Relaxed structures: C2/c K2PaF7(001) on P42/mnm SnO2(110)

1 cell of K2PaF7(001) on 2 of SnO2(110), with [010] along [001]; the film is strained by −1.0% and −3.2% in the plane and +1.5% along its normal. The learned potential PET-MAD placed the film on the substrate, for up to three pairs of terminations. DFT then relaxed up to 6 Å on each side of the interface, with the rest of the substrate held and the rest of the film rigid, and the same atoms of each slab alone.

The interface (42 F, 12 K, 48 O, 6 Pa and 24 Sn atoms), relaxed in r2SCAN+rVV10:
132
Lattice="-6.4097 0 0 -3.2048 -6.7203 0 0 0 53.76" pbc="T T F"
O -3.206 0 6.56
O -0.001 0 6.56
O -8.012 -4.609 7.733
O -4.807 -4.609 7.733
O -4.808 -2.12 7.731
O -1.603 -2.12 7.731
Sn -4.808 -0.004 7.725
Sn -1.603 -0.004 7.725
Sn -6.411 -3.365 7.996
Sn -3.206 -3.365 7.996
O -6.408 -0.004 9.173
O -3.203 -0.004 9.173
O -6.41 -3.361 9.989
O -3.205 -3.361 9.989
Sn -6.41 -0.002 11.22
Sn -3.205 -0.002 11.22
O -8.012 -5.407 11.266
O -4.807 -5.407 11.266
Sn -8.012 -3.362 11.309
Sn -4.808 -3.362 11.309
O -4.807 -1.317 11.268
O -1.603 -1.317 11.268
O -6.41 -3.36 12.565
O -3.205 -3.36 12.565
O -3.205 0 13.313
O 0 0 13.313
O -8.012 -4.666 14.62
O -4.807 -4.666 14.62
Sn -6.41 -3.36 14.62
Sn -3.205 -3.36 14.62
O -4.807 -2.054 14.62
O -1.602 -2.054 14.62
Sn -4.807 0 14.62
Sn -1.602 0 14.62
O -3.205 0 15.926
O 0 0 15.926
O -6.41 -3.36 16.674
O -3.205 -3.36 16.674
O -8.012 -5.414 17.98
O -4.807 -5.414 17.98
Sn -4.807 -3.36 17.98
Sn -1.602 -3.36 17.98
O -4.807 -1.306 17.98
O -1.602 -1.306 17.98
Sn -3.205 0 17.98
Sn 0 0 17.98
O -6.41 -3.36 19.286
O -3.205 -3.36 19.286
O -3.205 0 20.034
O 0 0 20.034
Sn -8.011 -6.717 21.308
Sn -4.808 -6.718 21.323
O -8.008 -4.668 21.319
O -4.806 -4.673 21.322
O -4.804 -2.048 21.34
O -1.602 -2.045 21.346
Sn -6.407 -3.36 21.351
Sn -3.204 -3.364 21.351
O -9.603 -6.704 22.632
O -6.423 -6.694 22.633
O -6.403 -3.382 23.39
O -3.206 -3.409 23.39
Sn -1.597 -3.344 24.749
O -1.616 -1.281 24.677
Sn -6.411 -0.023 24.655
Sn -3.206 -0.004 24.658
O -4.805 -5.462 24.777
Sn -4.799 -3.388 24.772
O -4.796 -1.285 24.786
O -8.015 -5.459 24.884
O -6.409 -3.373 26.01
O -3.188 -3.305 26.008
F -0.165 -0.189 26.744
F -3.071 -0.02 26.909
K -8.092 -4.634 27.816
F -4.314 -4.823 28.049
K -4.933 -2.316 28.023
F -1.147 -2.104 28.487
Pa -1.574 -0.049 28.619
F -5.905 -0.038 29.178
F -3.246 -1.042 29.53
F -6.257 -5.122 29.64
F -4.071 -3.791 30.653
F -4.562 -6.49 30.803
F -6.337 -2.532 31.109
F -7.862 -4.514 31.669
Pa -5.717 -4.48 31.81
K -2.375 -2.118 31.925
K -5.538 -0.18 31.885
F -6.326 -6.422 32.543
F -4.078 -5.145 33.035
F -4.636 -2.484 33.101
F -6.532 -4.085 33.933
F -0.683 -1.415 33.985
F -4.81 -0.103 34.554
K -5.535 -6.428 35.187
K -2.332 -4.508 35.178
Pa -5.387 -2.107 35.179
F -3.195 -2.106 35.187
F -4.804 -4.111 35.803
F -7.094 -2.811 36.366
F -0.128 -0.151 36.432
F -7.285 -5.806 37.324
F -4.643 -1.748 37.266
F -3.157 -4.492 37.885
Pa -8.991 -6.497 38.513
F -4.773 -6.491 38.515
K -5.639 -4.096 38.513
K -2.432 -2.177 38.515
F -6.367 -1.778 39.139
F -4.078 -0.479 39.702
F -7.841 -4.538 39.768
F -3.328 -6.139 40.599
F -3.888 -3.469 40.651
F -1.605 -2.158 41.221
K -5.523 -1.672 41.808
K -5.571 -6.558 41.857
Pa -2.237 -4.109 41.91
F -6.466 -4.064 42.091
F -8.003 -6.084 42.595
F -3.929 -4.929 43.022
F -3.347 -2.309 43.099
F -0.91 -1.397 43.826
F -8.144 -3.918 44.172
K -5.662 -3.751 44.675
F -5.606 -6.346 44.928
F -4.638 -1.348 45.026
K -9.275 -6.044 45.286
Pa -2.545 -1.785 45.325
F -3.448 -3.603 46.1
F -7.136 -2.291 46.299
F -2.908 -0.979 47.203

The strained slab of C2/c K2PaF7(001) alone (42 F, 12 K and 6 Pa atoms), relaxed in r2SCAN+rVV10:
60
Lattice="-6.4097 0 0 -3.2048 -6.7203 0 0 0 34.56" pbc="T T F"
F -1.829 -0.855 7.006
F -7.217 -6.295 7.87
F -4.529 -4.956 8.11
K -5.121 -2.494 8.903
Pa -2.216 -0.049 8.863
F -6.534 -0.456 9.16
F -2.291 -2.195 9.252
K -2.288 -4.783 9.415
F -6.245 -4.686 10
F -3.849 -0.489 10.337
F -4.659 -6.261 11.073
F -4.044 -3.669 11.109
F -6.361 -2.495 11.553
F -7.889 -4.516 12.046
Pa -5.72 -4.46 12.234
K -2.395 -2.007 12.258
K -5.632 -0.168 12.342
F -6.329 -6.376 12.999
F -4.076 -5.113 13.458
F -4.634 -2.452 13.524
F -6.53 -4.053 14.356
F -0.681 -1.383 14.408
F -4.808 -0.072 14.978
K -5.534 -6.396 15.61
K -2.33 -4.476 15.602
Pa -5.385 -2.075 15.602
F -3.193 -2.075 15.61
F -4.802 -4.079 16.226
F -7.093 -2.78 16.79
F -0.126 -0.119 16.855
F -7.283 -5.774 17.747
F -4.641 -1.716 17.689
F -3.155 -4.46 18.308
Pa -8.989 -6.465 18.936
F -4.771 -6.46 18.938
K -5.638 -4.064 18.936
K -2.43 -2.145 18.939
F -6.365 -1.746 19.563
F -4.076 -0.448 20.125
F -7.839 -4.506 20.191
F -3.326 -6.107 21.023
F -3.886 -3.437 21.075
F -1.603 -2.126 21.644
K -5.521 -1.64 22.232
K -5.569 -6.526 22.28
Pa -2.235 -4.077 22.334
F -6.464 -4.032 22.514
F -8.001 -6.052 23.018
F -3.927 -4.897 23.445
F -3.345 -2.277 23.523
F -0.908 -1.365 24.249
F -8.142 -3.887 24.595
K -5.661 -3.719 25.098
F -5.604 -6.314 25.351
F -4.636 -1.316 25.449
K -9.274 -6.012 25.709
Pa -2.543 -1.753 25.748
F -3.446 -3.571 26.523
F -7.134 -2.259 26.722
F -2.906 -0.947 27.626
